Relaxed surfaces of MgRh3Ge2 (Pnma)

Miller indices refer to the conventional cell with roughly a = 6.2 Å, b = 3.9 Å, c = 14.4 Å. A slab's termination, or an adsorbate's site, needn't be the most stable one. Unless it was free, the lattice is the bulk crystal's, which may come from another functional.

A (001) slab (8 Ge, 4 Mg and 12 Rh atoms), relaxed in r2SCAN:
24
Lattice="4.0042 0 0 0 6.2337 0 0 0 26.775" pbc="T T F"
Mg 3.003 4.399 7.234
Ge 3.003 1.413 7.391
Rh 1.001 6.217 7.593
Rh 1.001 2.701 8.024
Ge 1.001 4.699 9.407
Rh 3.003 0.192 9.641
Rh 3.003 3.246 10.198
Ge 1.001 1.629 10.256
Rh 1.001 5.755 11.59
Rh 1.001 2.999 12.338
Ge 3.003 4.528 12.319
Mg 3.003 1.186 12.371
Rh 3.003 3.235 14.437
Mg 1.001 5.047 14.404
Ge 1.001 1.706 14.456
Rh 3.003 0.478 15.185
Ge 3.003 4.605 16.519
Rh 1.001 2.988 16.577
Rh 1.001 6.042 17.134
Ge 3.003 1.535 17.368
Rh 3.003 3.533 18.751
Rh 3.003 0.016 19.182
Ge 1.001 4.821 19.384
Mg 1.001 1.835 19.541

A (210) slab (40 Ge, 20 Mg and 60 Rh atoms), relaxed in r2SCAN:
120
Lattice="10.1486 0 0 0 14.4099 0 0 0 25.3889" pbc="T T F"
Ge 1.741 10.355 7.327
Ge 6.815 11.26 7.327
Mg 1.955 1.045 7.407
Ge 6.873 1.077 7.423
Ge 1.798 6.128 7.423
Mg 7.03 6.16 7.407
Rh 9.322 1.071 7.524
Rh 4.247 6.134 7.524
Rh 4.538 1.816 7.732
Rh 9.613 5.389 7.732
Rh 4.41 10.518 7.676
Rh 9.485 11.097 7.676
Mg 9.89 8.255 7.888
Mg 4.815 13.36 7.888
Rh 7.282 9.044 8.112
Rh 2.207 12.571 8.112
Ge 10.104 3.156 8.268
Ge 5.03 4.049 8.268
Ge 5.002 8.243 8.293
Ge 10.077 13.372 8.293
Rh 7.501 3.241 8.417
Rh 2.426 3.964 8.417
Rh 2.478 8.297 8.355
Rh 7.552 13.318 8.355
Ge 8.548 10.294 9.746
Ge 3.474 11.321 9.746
Rh 6.094 1.025 9.837
Ge 3.533 1.071 9.764
Ge 8.607 6.134 9.764
Rh 1.02 6.18 9.837
Rh 1.036 10.466 9.85
Rh 6.11 11.149 9.85
Mg 8.75 0.999 9.996
Rh 1.169 1.822 9.979
Rh 6.243 5.383 9.979
Mg 3.675 6.206 9.996
Rh 4.112 9.095 10.505
Rh 9.186 12.52 10.505
Mg 6.666 8.223 10.587
Mg 1.592 13.391 10.587
Rh 4.276 3.22 10.745
Rh 9.35 3.985 10.745
Ge 1.767 8.317 10.743
Ge 6.841 13.298 10.743
Ge 6.833 3.16 10.782
Ge 1.759 4.045 10.782
Rh 9.371 8.252 10.765
Rh 4.296 13.363 10.765
Rh 2.796 1.049 12.175
Ge 0.286 1.108 12.211
Ge 5.36 6.097 12.211
Rh 7.87 6.156 12.175
Ge 5.318 10.336 12.197
Rh 7.898 10.464 12.231
Rh 2.823 11.151 12.231
Ge 0.244 11.279 12.197
Mg 5.473 1.008 12.41
Rh 8.057 1.854 12.448
Rh 2.983 5.351 12.448
Mg 0.399 6.197 12.41
Rh 0.846 9.059 12.941
Rh 5.92 12.556 12.941
Mg 3.43 8.213 12.978
Mg 8.505 13.402 12.978
Ge 3.585 3.131 13.192
Rh 1.006 3.259 13.158
Rh 6.08 3.946 13.158
Ge 8.659 4.074 13.192
Rh 6.107 8.254 13.214
Ge 8.617 8.313 13.178
Ge 3.543 13.301 13.178
Rh 1.033 13.361 13.214
Rh 9.681 1.047 14.624
Ge 7.137 1.112 14.646
Ge 2.062 6.093 14.646
Rh 4.607 6.158 14.624
Ge 2.07 10.365 14.607
Rh 4.627 10.425 14.644
Ge 7.145 11.25 14.607
Rh 9.702 11.19 14.644
Mg 2.237 1.018 14.802
Mg 7.312 6.187 14.802
Rh 4.791 1.89 14.884
Rh 9.866 5.315 14.884
Mg 0.154 8.204 15.393
Rh 7.734 9.027 15.41
Rh 2.66 12.588 15.41
Mg 5.228 13.411 15.393
Rh 7.867 3.261 15.538
Rh 2.793 3.944 15.538
Ge 0.355 3.089 15.642
Ge 5.429 4.116 15.642
Rh 2.809 8.23 15.551
Ge 5.37 8.276 15.625
Ge 0.296 13.339 15.625
Rh 7.884 13.385 15.551
Rh 6.425 1.092 17.034
Rh 1.351 6.113 17.034
Rh 1.402 10.446 16.972
Rh 6.477 11.169 16.972
Ge 3.901 1.038 17.096
Ge 8.975 6.167 17.096
Ge 8.948 10.361 17.121
Ge 3.874 11.254 17.121
Rh 1.622 1.839 17.277
Rh 6.696 5.366 17.277
Mg 9.162 1.05 17.501
Mg 4.088 6.155 17.501
Rh 4.493 3.313 17.713
Rh 9.567 3.892 17.713
Rh 4.365 9.021 17.657
Rh 9.439 12.594 17.657
Rh 9.73 8.276 17.865
Rh 4.656 13.339 17.865
Ge 2.031 8.282 17.966
Mg 6.948 8.25 17.982
Ge 7.105 13.333 17.966
Mg 1.874 13.365 17.982
Ge 7.162 3.15 18.062
Ge 2.088 4.055 18.062

A (212) slab (40 Ge, 20 Mg and 60 Rh atoms), relaxed in r2SCAN:
120
Lattice="10.1486 0 0 -3.829 15.2264 0 0 0 25.2627" pbc="T T F"
Ge -0.631 6.036 7.2
Ge 1.284 8.874 7.334
Rh -1.083 8.381 7.357
Mg 6.413 9.285 7.431
Ge 4.522 6.482 7.527
Rh 3.702 8.785 7.514
Mg 7.939 3.863 7.652
Rh 7.072 6.431 7.691
Rh 1.92 6.48 7.772
Mg 1.218 1.405 7.89
Ge 2.825 3.944 7.94
Rh 5.307 4.042 8.012
Ge 6.252 1.61 8.201
Rh 0.42 4.165 8.316
Mg -1.139 11 8.324
Ge 0.8 13.036 8.301
Rh 8.722 1.417 8.398
Rh 3.808 1.746 8.353
Ge 4.238 10.883 8.593
Ge 5.899 14.327 8.552
Rh 1.743 10.815 8.735
Rh 6.399 11.959 8.692
Rh 3.619 13.265 8.813
Rh -1.552 13.927 8.82
Ge 7.942 8.173 9.503
Rh 5.484 7.689 9.62
Rh 0.357 8.289 9.638
Rh 1.355 14.936 9.595
Ge 6.236 5.365 9.769
Rh 3.629 5.401 9.877
Mg 2.971 8.334 9.882
Rh -1.386 5.878 9.971
Ge 1.106 5.934 9.976
Ge -0.404 2.805 10.148
Ge 2.939 0.505 10.284
Rh 2.091 2.871 10.282
Mg 7.721 0.449 10.435
Rh 0.44 0.467 10.436
Mg 4.787 2.855 10.481
Rh 7.368 3.352 10.569
Ge -2.322 12.331 10.58
Mg 5.974 10.137 10.826
Rh 0.253 12.407 10.751
Rh -1.479 10.013 11.036
Ge 1.087 10.135 11.027
Rh 3.414 11.007 11.008
Rh 5.351 13.151 11.069
Ge 2.647 13.354 11.055
Rh 0.336 4.463 11.913
Ge 4.68 7.423 11.925
Rh 7.194 7.526 11.858
Ge 2.903 4.349 12.048
Rh 2.275 6.729 11.968
Mg -0.297 7.492 12.126
Rh -1.732 14.193 12.086
Rh 5.501 5.08 12.197
Ge 8.024 5.151 12.24
Rh 9.08 1.97 12.398
Mg 0.833 15.029 12.477
Ge 6.572 2 12.565
Ge 6.067 14.816 12.697
Mg 1.657 1.787 12.786
Rh 3.559 14.846 12.865
Ge 4.615 11.664 13.023
Mg 2.788 9.324 13.137
Rh 7.138 11.735 13.065
Rh 4.222 2.623 13.176
Ge -0.412 12.466 13.215
Ge -2.19 9.392 13.338
Rh 0.216 10.087 13.294
Rh 2.155 12.353 13.349
Rh 5.445 9.29 13.405
Ge -0.157 3.462 14.208
Rh 7.289 3.665 14.194
Ge 1.403 6.68 14.236
Rh 3.97 6.802 14.227
Rh -0.923 5.809 14.254
Mg 6.665 6.678 14.437
Rh 2.238 4.409 14.511
Ge 4.813 4.485 14.682
Rh 5.271 13.464 14.694
Rh 5.879 1.122 14.827
Mg 8.748 1.14 14.828
Mg -2.296 13.961 14.782
Ge 3.38 1.084 14.979
Rh 0.4 13.945 14.98
Ge 2.895 14.01 15.115
Ge 1.385 10.882 15.287
Rh 3.877 10.937 15.292
Mg -0.48 8.482 15.381
Rh -1.139 11.415 15.386
Ge 6.404 11.45 15.494
Rh 2.134 8.527 15.625
Rh 7.155 9.127 15.643
Rh 1.135 1.879 15.668
Ge 4.697 8.643 15.759
Rh 4.043 2.889 16.442
Rh 9.02 3.551 16.45
Rh 0.748 6 16.528
Rh 6.24 4.857 16.57
Ge 6.74 2.489 16.711
Ge 8.401 5.933 16.67
Rh 7.746 0.173 16.865
Mg 3.63 5.816 16.939
Rh 2.071 12.651 16.946
Rh -1.318 15.07 16.909
Ge 1.691 3.78 16.961
Ge -3.762 15.205 17.061
Rh -2.816 12.773 17.251
Ge -0.335 12.871 17.322
Mg 5.102 0.184 17.373
Rh 0.571 10.336 17.49
Rh 5.568 10.384 17.572
Mg 4.7 12.953 17.611
Rh -1.211 8.031 17.749
Ge -2.031 10.334 17.736
Mg 6.226 7.531 17.832
Ge 1.206 7.941 17.929
Rh 3.574 8.434 17.905
Ge 3.122 10.779 18.063

A (101) slab (16 Ge, 8 Mg and 24 Rh atoms), relaxed in r2SCAN:
48
Lattice="4.0042 0 0 0 15.7005 0 0 0 25.3196" pbc="T T F"
Ge 1.001 0.97 7.25
Rh 1.001 3.327 7.319
Mg 3.003 14.475 7.725
Ge 1.001 7.268 8.052
Mg 3.003 4.829 8.258
Rh 3.003 11.593 8.282
Rh 3.003 1.574 8.587
Rh 1.001 9.547 8.85
Ge 1.001 12.706 8.953
Rh 1.001 15.217 9.264
Rh 3.003 7.552 9.388
Ge 1.001 3.189 9.617
Rh 1.001 5.6 9.945
Ge 3.003 9.971 10.107
Rh 3.003 13.499 10.332
Ge 3.003 0.248 10.636
Rh 3.003 3.657 11.122
Rh 1.001 11.54 11.149
Rh 1.001 1.497 11.306
Mg 1.001 8.301 11.343
Ge 3.003 6.102 11.383
Mg 1.001 14.329 12.046
Rh 3.003 9.902 12.535
Ge 3.003 12.322 12.471
Ge 1.001 3.378 12.848
Rh 1.001 5.798 12.784
Mg 3.003 1.372 13.274
Ge 1.001 9.598 13.936
Mg 3.003 7.4 13.977
Rh 3.003 14.204 14.014
Rh 3.003 4.16 14.171
Rh 1.001 12.043 14.197
Ge 1.001 15.453 14.684
Rh 1.001 2.202 14.988
Ge 1.001 5.73 15.213
Rh 3.003 10.101 15.375
Ge 3.003 12.511 15.702
Rh 1.001 8.149 15.931
Rh 3.003 0.483 16.055
Ge 3.003 2.995 16.366
Rh 3.003 6.153 16.469
Rh 1.001 14.127 16.733
Rh 1.001 4.108 17.037
Mg 1.001 10.871 17.061
Ge 3.003 8.432 17.268
Mg 1.001 1.226 17.594
Rh 3.003 12.373 18
Ge 3.003 14.731 18.069
